Relaxed structures: P-62m Pd2Si(11-21) on Pnma GdScO3(110)

2 cells of Pd2Si(11-21) on 2 of GdScO3(110), with [11-2-6] along [1-10]; the film is strained by +2.7% and −2.6% in the plane and +0.5% along its normal. The learned potential PET-MAD placed the film on the substrate, for up to three pairs of terminations. DFT then relaxed up to 6 Å on each side of the interface, with the rest of the substrate held and the rest of the film rigid, and the same atoms of each slab alone.

The interface (32 Gd, 96 O, 60 Pd, 32 Sc and 30 Si atoms), relaxed in r2SCAN+rVV10:
250
Lattice="0 9.773 0 -10.9026 0 0 0 0 44.8" pbc="T T F"
Gd -5.528 0.521 7.222
Gd -0.076 0.521 7.222
O -10.033 8.329 7.309
O -4.581 8.329 7.309
O -7.607 0.3 7.395
O -2.155 0.3 7.395
O -6.189 2.641 7.719
O -0.737 2.641 7.719
Sc -8.002 2.1 8.39
Sc -2.551 2.1 8.39
Sc -10.82 6.921 8.418
Sc -5.368 6.921 8.418
O -9.797 0.939 8.966
O -4.346 0.939 8.966
Gd -8.4 8.824 9.088
Gd -2.949 8.824 9.088
O -8.842 3.769 9.162
O -3.39 3.769 9.162
O -6.309 5.444 9.478
O -0.858 5.444 9.478
O -9.24 6.761 9.547
O -3.788 6.761 9.547
O -6.221 8.322 9.612
O -0.769 8.322 9.612
Gd -5.451 3.383 9.684
Gd 0.001 3.383 9.684
O -7.144 1.384 10.044
O -1.692 1.384 10.044
Sc -8.119 5.214 10.452
Sc -2.668 5.214 10.452
Sc -5.455 0.323 10.68
Sc -0.004 0.323 10.68
O -9.257 9.017 11.179
O -3.805 9.017 11.179
O -10.207 2.107 11.498
O -4.755 2.107 11.498
Gd -10.793 6.95 11.479
Gd -5.342 6.95 11.479
O -7.125 3.768 11.673
O -1.673 3.768 11.673
O -9.789 4.98 11.79
O -4.338 4.98 11.79
O -7.471 6.636 11.98
O -2.019 6.636 11.98
Gd -8.082 1.779 12.056
Gd -2.631 1.779 12.056
O -6.509 9.528 12.325
O -1.058 9.528 12.325
Sc -5.451 3.542 12.866
Sc 0 3.542 12.866
Sc -8.177 8.429 12.866
Sc -2.726 8.429 12.866
O -9.862 7.361 13.466
O -4.41 7.361 13.466
Gd -8.277 5.353 13.737
Gd -2.825 5.353 13.737
O -8.857 0.432 13.785
O -3.406 0.432 13.785
O -6.492 2.096 13.987
O -1.041 2.096 13.987
O -9.218 3.303 14.068
O -3.767 3.303 14.068
Gd -5.551 0.046 14.317
Gd -0.1 0.046 14.317
O -6.131 4.967 14.27
O -0.68 4.967 14.27
O -7.136 7.811 14.588
O -1.685 7.811 14.588
Sc -8.177 1.857 15.189
Sc -2.726 1.857 15.189
Sc -5.451 6.743 15.189
Sc 0 6.743 15.189
O -9.218 5.675 15.789
O -3.767 5.675 15.789
Gd -10.803 3.667 16.06
Gd -5.352 3.667 16.06
O -10.223 8.519 16.108
O -4.771 8.519 16.108
O -7.136 0.41 16.31
O -1.685 0.41 16.31
O -9.862 1.617 16.39
O -4.41 1.617 16.39
O -7.497 3.281 16.592
O -2.046 3.281 16.592
Gd -8.077 8.133 16.64
Gd -2.626 8.133 16.64
O -6.492 6.126 16.911
O -1.041 6.126 16.911
Sc -5.451 0.171 17.512
Sc 0 0.171 17.512
Sc -8.177 5.057 17.512
Sc -2.726 5.057 17.512
O -9.862 3.989 18.112
O -4.41 3.989 18.112
Gd -8.277 1.981 18.383
Gd -2.825 1.981 18.383
O -8.857 6.834 18.431
O -3.406 6.834 18.431
O -6.492 8.498 18.633
O -1.041 8.498 18.633
O -9.218 9.704 18.713
O -3.767 9.704 18.713
O -6.131 1.595 18.915
O -0.68 1.595 18.915
Gd -5.551 6.447 18.963
Gd -0.1 6.447 18.963
O -7.136 4.44 19.234
O -1.685 4.44 19.234
Sc -5.451 3.372 19.834
Sc 0 3.372 19.834
Sc -8.177 8.258 19.834
Sc -2.726 8.258 19.834
O -3.822 2.269 20.439
O -9.245 2.305 20.453
Gd -5.338 0.241 20.675
Gd -10.812 0.275 20.701
O -10.209 5.12 20.788
O -4.788 5.122 20.785
O -7.072 6.842 20.932
O -1.606 6.852 20.939
O -4.382 7.994 21.03
O -9.82 8.023 21.07
O -7.513 9.719 21.187
O -2.076 9.705 21.155
Gd -8.031 4.84 21.286
Gd -2.616 4.839 21.314
O -1.065 2.724 21.509
O -6.57 2.817 21.509
Sc -8.158 1.681 22.052
Sc -2.731 1.684 22.067
Sc -10.855 6.558 22.263
Sc -5.401 6.57 22.275
O -4.389 0.606 22.735
O -9.835 0.665 22.769
Gd -8.209 8.396 23
Gd -2.786 8.418 22.967
O -3.328 3.461 23.183
O -6.549 5.074 23.175
O -1.061 5.08 23.167
O -9.007 6.265 23.242
O -3.571 6.29 23.185
Gd -5.506 3.03 23.505
O -8.82 3.351 23.511
O -0.704 7.972 23.518
O -6.099 8.077 23.471
Gd -0.191 3.011 23.572
O -1.658 0.869 23.675
O -6.99 1.101 23.703
Sc -10.822 9.57 24.402
Sc -5.447 9.732 24.411
Sc -8.054 5.002 24.461
Sc -2.563 5.054 24.474
O -8.938 9.179 24.992
O -3.638 8.898 25.129
O -4.706 1.736 25.233
O -10.625 1.612 25.334
Gd -8.408 1.58 25.318
O -1.627 3.539 25.3
O -6.734 3.598 25.404
Gd -2.58 1.576 25.52
Si -4.078 8.406 26.678
Si -6.07 3.755 26.922
Pd -9.919 6.361 27.235
Pd -5.505 6.479 27.243
Si -9.684 3.884 27.256
Si -0.623 8.129 27.393
Pd -4.905 1.731 27.454
Pd -10.841 1.769 27.518
Pd -3.86 4.298 27.532
Pd -1.092 4.39 27.458
Pd -2.576 6.775 27.522
Pd -9.304 9.133 27.492
Pd -6.262 9.147 27.454
Pd -7.773 1.953 27.93
Si -7.725 7.325 27.951
Pd -7.749 4.852 28.12
Pd -2.399 9.614 28.062
Si -2.406 2.474 28.306
Si -0.582 5.867 29.238
Si -4.203 5.917 29.301
Si -9.586 0.912 29.414
Si -6.036 0.884 29.416
Pd -10.002 3.795 29.679
Pd -5.623 3.764 29.713
Pd -0.142 8.718 29.711
Pd -4.619 8.664 29.757
Pd -3.812 1.605 30.022
Pd -0.942 1.641 30.039
Pd -9.27 6.53 29.967
Pd -6.41 6.534 29.981
Pd -7.78 9.018 29.986
Pd -2.453 4.176 30.073
Pd -2.353 7.016 30.405
Pd -7.823 2.088 30.595
Si -7.819 4.602 30.574
Si -2.383 9.479 30.579
Si -4.181 3.197 31.798
Si -0.568 3.17 31.846
Si -6.03 8.066 31.793
Pd -0.258 5.873 31.94
Si -9.625 7.998 31.852
Pd -9.987 0.994 32.003
Pd -5.628 1.047 32.05
Pd -4.507 5.91 31.964
Pd -9.259 3.801 32.395
Pd -6.395 3.796 32.395
Pd -3.808 8.687 32.395
Pd -0.944 8.683 32.395
Pd -2.368 1.419 32.459
Pd -7.82 6.306 32.459
Si -7.827 1.879 32.941
Pd -2.37 4.247 32.935
Si -2.375 6.766 32.941
Pd -7.821 9.133 32.935
Si -4.175 0.541 34.127
Si -0.569 0.534 34.127
Si -9.627 5.428 34.127
Si -6.02 5.42 34.127
Pd -4.584 3.313 34.475
Pd -0.16 3.315 34.476
Pd -10.035 8.2 34.475
Pd -5.611 8.202 34.476
Pd -9.265 1.174 34.736
Pd -6.383 1.176 34.736
Pd -3.814 6.061 34.736
Pd -0.932 6.062 34.736
Pd -7.829 3.676 34.829
Pd -2.378 8.563 34.829
Pd -2.371 1.664 35.199
Pd -7.822 6.55 35.199
Si -2.373 4.131 35.438
Si -7.824 9.018 35.438
Pd -4.501 0.419 36.632
Pd -0.243 0.416 36.63
Pd -9.952 5.305 36.632
Pd -5.694 5.302 36.63
Si -9.645 2.597 36.658
Si -6.001 2.595 36.66
Si -4.193 7.484 36.658
Si -0.55 7.481 36.66
Pd -7.825 0.957 37.124
Pd -2.374 5.843 37.124
Pd -3.79 3.181 37.203
Pd -0.955 3.181 37.2
Pd -9.241 8.067 37.203
Pd -6.406 8.067 37.2
Si -2.371 1.249 37.591
Pd -7.824 3.758 37.628
Si -7.822 6.135 37.591
Pd -2.372 8.644 37.628

The strained slab of P-62m Pd2Si(11-21) alone (60 Pd and 30 Si atoms), relaxed in r2SCAN+rVV10:
90
Lattice="0 9.773 0 -10.9026 0 0 0 0 24" pbc="T T F"
Pd -4.59 1.177 6.855
Pd -0.054 1.281 6.873
Si -5.967 3.12 6.938
Si -9.687 3.282 6.862
Pd -10.041 6.064 6.855
Pd -5.505 6.168 6.874
Si -0.516 8.007 6.937
Si -4.235 8.168 6.862
Pd -7.879 1.633 7.126
Pd -2.428 6.519 7.126
Pd -3.804 3.951 7.19
Pd -0.991 3.993 7.179
Pd -9.255 8.838 7.189
Pd -6.442 8.88 7.179
Si -2.354 2.068 7.375
Si -7.806 6.955 7.376
Pd -7.791 4.49 7.613
Pd -2.339 9.377 7.613
Si -9.587 0.915 8.829
Si -6.076 0.943 8.803
Si -4.135 5.801 8.83
Si -0.625 5.829 8.802
Pd -10.075 3.888 9.279
Pd -5.587 3.867 9.296
Pd -4.623 8.775 9.28
Pd -0.136 8.753 9.296
Pd -3.799 1.694 9.465
Pd -0.954 1.687 9.463
Pd -9.251 6.58 9.464
Pd -6.405 6.574 9.463
Pd -2.367 4.185 9.656
Pd -7.821 9.071 9.656
Pd -7.835 2.164 9.934
Pd -2.384 7.051 9.934
Si -7.833 4.66 10.084
Si -2.382 9.546 10.084
Si -4.183 3.16 11.334
Si -0.574 3.168 11.322
Si -9.634 8.047 11.334
Si -6.025 8.055 11.323
Pd -9.97 1.022 11.457
Pd -5.695 1.023 11.453
Pd -4.519 5.909 11.456
Pd -0.243 5.91 11.454
Pd -9.266 3.81 11.895
Pd -6.402 3.806 11.894
Pd -3.815 8.697 11.895
Pd -0.951 8.692 11.894
Pd -2.375 1.429 11.959
Pd -7.827 6.315 11.959
Si -7.834 1.889 12.441
Pd -2.377 4.256 12.434
Si -2.382 6.776 12.441
Pd -7.829 9.143 12.434
Si -0.576 0.543 13.626
Si -4.182 0.551 13.627
Si -9.634 5.438 13.627
Si -6.027 5.43 13.626
Pd -4.591 3.323 13.975
Pd -0.167 3.325 13.976
Pd -10.042 8.209 13.975
Pd -5.618 8.211 13.976
Pd -9.273 1.184 14.235
Pd -6.391 1.185 14.236
Pd -3.821 6.07 14.235
Pd -0.939 6.072 14.236
Pd -7.836 3.686 14.329
Pd -2.385 8.573 14.329
Pd -2.378 1.673 14.699
Pd -7.829 6.56 14.699
Si -2.38 4.141 14.938
Si -7.831 9.027 14.938
Pd -4.508 0.428 16.132
Pd -0.25 0.425 16.13
Pd -9.959 5.315 16.132
Pd -5.701 5.312 16.13
Si -9.652 2.607 16.157
Si -6.008 2.604 16.16
Si -4.2 7.493 16.157
Si -0.557 7.491 16.16
Pd -7.833 0.966 16.624
Pd -2.381 5.853 16.624
Pd -3.797 3.19 16.703
Pd -0.962 3.19 16.7
Pd -9.248 8.077 16.703
Pd -6.413 8.077 16.7
Si -2.378 1.258 17.091
Pd -7.831 3.767 17.128
Si -7.829 6.145 17.091
Pd -2.38 8.654 17.128

The interface (32 Gd, 96 O, 60 Pd, 32 Sc and 30 Si atoms), relaxed in r2SCAN+rVV10:
250
Lattice="0 9.773 0 -10.9026 0 0 0 0 44.8" pbc="T T F"
O -10.195 5.683 7.135
O -4.744 5.683 7.135
Gd -8.242 5.279 7.701
Gd -2.791 5.279 7.701
O -7.438 7.31 7.669
O -1.986 7.31 7.669
O -6.997 3.259 7.85
O -1.546 3.259 7.85
Sc -5.626 6.836 8.387
Sc -0.175 6.836 8.387
Sc -8.319 2.095 8.677
Sc -2.868 2.095 8.677
O -9.544 0.517 8.885
O -4.093 0.517 8.885
O -9.113 3.822 9.348
O -3.662 3.822 9.348
Gd -8.209 8.535 9.363
Gd -2.757 8.535 9.363
O -6.613 5.502 9.612
O -1.161 5.502 9.612
O -9.345 6.651 9.716
O -3.894 6.651 9.716
Gd -5.788 3.49 9.763
Gd -0.337 3.49 9.763
O -6.097 8.36 9.881
O -0.645 8.36 9.881
O -7.062 1.464 10.086
O -1.611 1.464 10.086
Sc -10.784 0.343 10.632
Sc -5.332 0.343 10.632
Sc -8.292 5.218 10.807
Sc -2.841 5.218 10.807
O -9.203 9.027 11.368
O -3.752 9.027 11.368
O -10.145 2.154 11.52
O -4.693 2.154 11.52
Gd -10.828 7.066 11.614
Gd -5.377 7.066 11.614
O -7.159 3.739 11.807
O -1.707 3.739 11.807
O -9.875 5.046 12.049
O -4.424 5.046 12.049
O -7.505 6.632 12.148
O -2.054 6.632 12.148
Gd -8.041 1.687 12.19
Gd -2.589 1.687 12.19
O -6.481 9.542 12.436
O -1.029 9.542 12.436
Sc -5.451 3.542 13.029
Sc 0 3.542 13.029
Sc -8.177 8.429 13.029
Sc -2.726 8.429 13.029
O -9.862 7.361 13.63
O -4.41 7.361 13.63
O -8.857 0.432 13.948
O -3.406 0.432 13.948
Gd -8.277 5.353 13.901
Gd -2.825 5.353 13.901
O -6.492 2.096 14.15
O -1.041 2.096 14.15
O -9.218 3.303 14.231
O -3.767 3.303 14.231
O -6.131 4.967 14.433
O -0.68 4.967 14.433
Gd -5.551 0.046 14.48
Gd -0.1 0.046 14.48
O -7.136 7.811 14.752
O -1.685 7.811 14.752
Sc -8.177 1.857 15.352
Sc -2.726 1.857 15.352
Sc -5.451 6.743 15.352
Sc 0 6.743 15.352
O -9.218 5.675 15.952
O -3.767 5.675 15.952
Gd -10.803 3.667 16.224
Gd -5.352 3.667 16.224
O -10.223 8.519 16.271
O -4.771 8.519 16.271
O -7.136 0.41 16.473
O -1.685 0.41 16.473
O -9.862 1.617 16.554
O -4.41 1.617 16.554
O -7.497 3.281 16.756
O -2.046 3.281 16.756
Gd -8.077 8.133 16.803
Gd -2.626 8.133 16.803
O -6.492 6.126 17.075
O -1.041 6.126 17.075
Sc -5.451 0.171 17.675
Sc 0 0.171 17.675
Sc -8.177 5.057 17.675
Sc -2.726 5.057 17.675
O -9.862 3.989 18.275
O -4.41 3.989 18.275
Gd -8.277 1.981 18.547
Gd -2.825 1.981 18.547
O -8.857 6.834 18.594
O -3.406 6.834 18.594
O -6.492 8.498 18.796
O -1.041 8.498 18.796
O -9.218 9.704 18.877
O -3.767 9.704 18.877
O -6.131 1.595 19.079
O -0.68 1.595 19.079
Gd -5.551 6.447 19.126
Gd -0.1 6.447 19.126
O -7.136 4.44 19.397
O -1.685 4.44 19.397
Sc -5.451 3.372 19.998
Sc 0 3.372 19.998
Sc -8.177 8.258 19.998
Sc -2.726 8.258 19.998
O -9.242 2.28 20.626
O -3.776 2.273 20.611
Gd -10.801 0.341 20.892
Gd -5.319 0.344 20.921
O -10.222 5.156 20.933
O -4.828 5.16 20.896
O -7.159 6.83 21.11
O -1.679 6.807 21.089
O -4.421 8.033 21.237
O -9.867 8.058 21.233
Gd -8.05 4.748 21.433
Gd -2.677 4.745 21.397
O -7.495 9.663 21.403
O -2.038 9.666 21.448
O -6.479 2.76 21.682
O -1.054 2.763 21.659
Sc -5.527 6.555 22.317
Sc -0.004 6.592 22.267
Sc -8.094 1.66 22.354
Sc -2.681 1.672 22.413
O -9.823 0.645 23.067
O -4.326 0.566 23.071
O -3.46 3.415 23.126
O -8.74 3.452 23.193
Gd -2.938 8.31 23.2
Gd -8.301 8.402 23.215
O -6.576 5.138 23.373
O -1.06 5.089 23.352
O -3.799 6.18 23.38
O -9.267 6.377 23.523
Gd -10.858 3.086 23.638
Gd -5.637 3.097 23.807
O -0.756 8.057 23.758
O -6.915 1.104 23.909
O -6.204 7.927 23.877
O -1.404 1.365 24.057
Sc -2.713 4.74 24.494
Sc -8.303 4.889 24.65
Sc -0.138 9.751 24.62
Sc -5.53 9.7 24.73
O -3.957 8.536 25.156
O -9.374 8.638 25.239
O -10.144 4.417 25.335
Gd -0.157 6.439 25.371
O -7.027 3.618 25.542
Gd -4.923 6.603 25.471
O -4.353 4.229 25.559
O -2.388 6.314 25.62
Si -8.884 8.53 26.84
Si -3.783 3.459 26.987
Si -7.134 3.646 27.182
Pd -2.191 1.571 27.262
Pd -7.612 6.505 27.389
Si -1.694 8.823 27.411
Pd -8.392 1.68 27.54
Pd -4.015 9.213 27.525
Pd -9.475 4.398 27.566
Pd -6.794 9.164 27.585
Pd -5.397 1.867 27.675
Pd -1.562 4.201 27.695
Pd -2.708 6.684 27.724
Pd -10.491 7.112 27.947
Pd -10.652 0.075 27.998
Si -10.842 2.472 28.094
Pd -5.379 4.805 28.263
Si -5.396 7.326 28.321
Si -3.627 1.022 29.323
Si -7.197 0.887 29.465
Si -9.047 5.841 29.467
Si -1.754 5.641 29.669
Pd -3.272 3.701 29.817
Pd -7.71 3.819 29.792
Pd -8.646 8.652 29.802
Pd -2.15 8.699 29.786
Pd -1.375 1.609 30.011
Pd -9.435 1.61 30.124
Pd -10.829 4.084 30.119
Pd -6.834 6.515 30.126
Pd -3.969 6.495 30.137
Pd -5.399 9.023 30.137
Pd -5.457 2.081 30.559
Pd -10.9 6.941 30.629
Si -10.857 9.453 30.61
Si -5.443 4.566 30.69
Si -9.074 3.132 31.941
Si -1.773 3.129 31.858
Si -3.62 8.042 31.94
Si -7.233 8.06 31.909
Pd -3.276 0.984 32.034
Pd -7.575 0.988 32.093
Pd -8.71 5.888 32.102
Pd -2.14 5.898 32.145
Pd -10.874 1.404 32.548
Pd -6.862 3.785 32.485
Pd -3.998 3.781 32.484
Pd -5.422 6.29 32.548
Pd -9.449 8.668 32.484
Pd -1.41 8.672 32.485
Si -5.429 1.864 33.03
Pd -10.876 4.231 33.024
Si -10.881 6.751 33.03
Pd -5.424 9.118 33.024
Si -9.074 0.519 34.216
Si -1.778 0.526 34.216
Si -7.229 5.413 34.216
Si -3.623 5.405 34.216
Pd -8.665 3.3 34.566
Pd -2.186 3.298 34.565
Pd -7.638 8.185 34.565
Pd -3.214 8.187 34.566
Pd -6.868 1.159 34.825
Pd -3.986 1.16 34.825
Pd -9.438 6.047 34.825
Pd -1.417 6.046 34.825
Pd -5.432 3.661 34.918
Pd -10.883 8.548 34.918
Pd -10.876 1.649 35.288
Pd -5.425 6.535 35.288
Si -10.878 4.116 35.527
Si -5.427 9.002 35.527
Pd -8.748 0.401 36.719
Pd -2.103 0.404 36.722
Si -7.247 2.582 36.747
Si -3.604 2.579 36.75
Pd -7.555 5.29 36.722
Pd -3.297 5.287 36.719
Si -9.055 7.466 36.75
Si -1.796 7.469 36.747
Pd -5.428 0.942 37.214
Pd -10.88 5.828 37.214
Pd -9.46 3.166 37.289
Pd -1.393 3.165 37.293
Pd -6.844 8.052 37.293
Pd -4.009 8.052 37.289
Si -10.876 1.234 37.681
Pd -5.426 3.743 37.718
Si -5.425 6.12 37.681
Pd -10.878 8.629 37.718
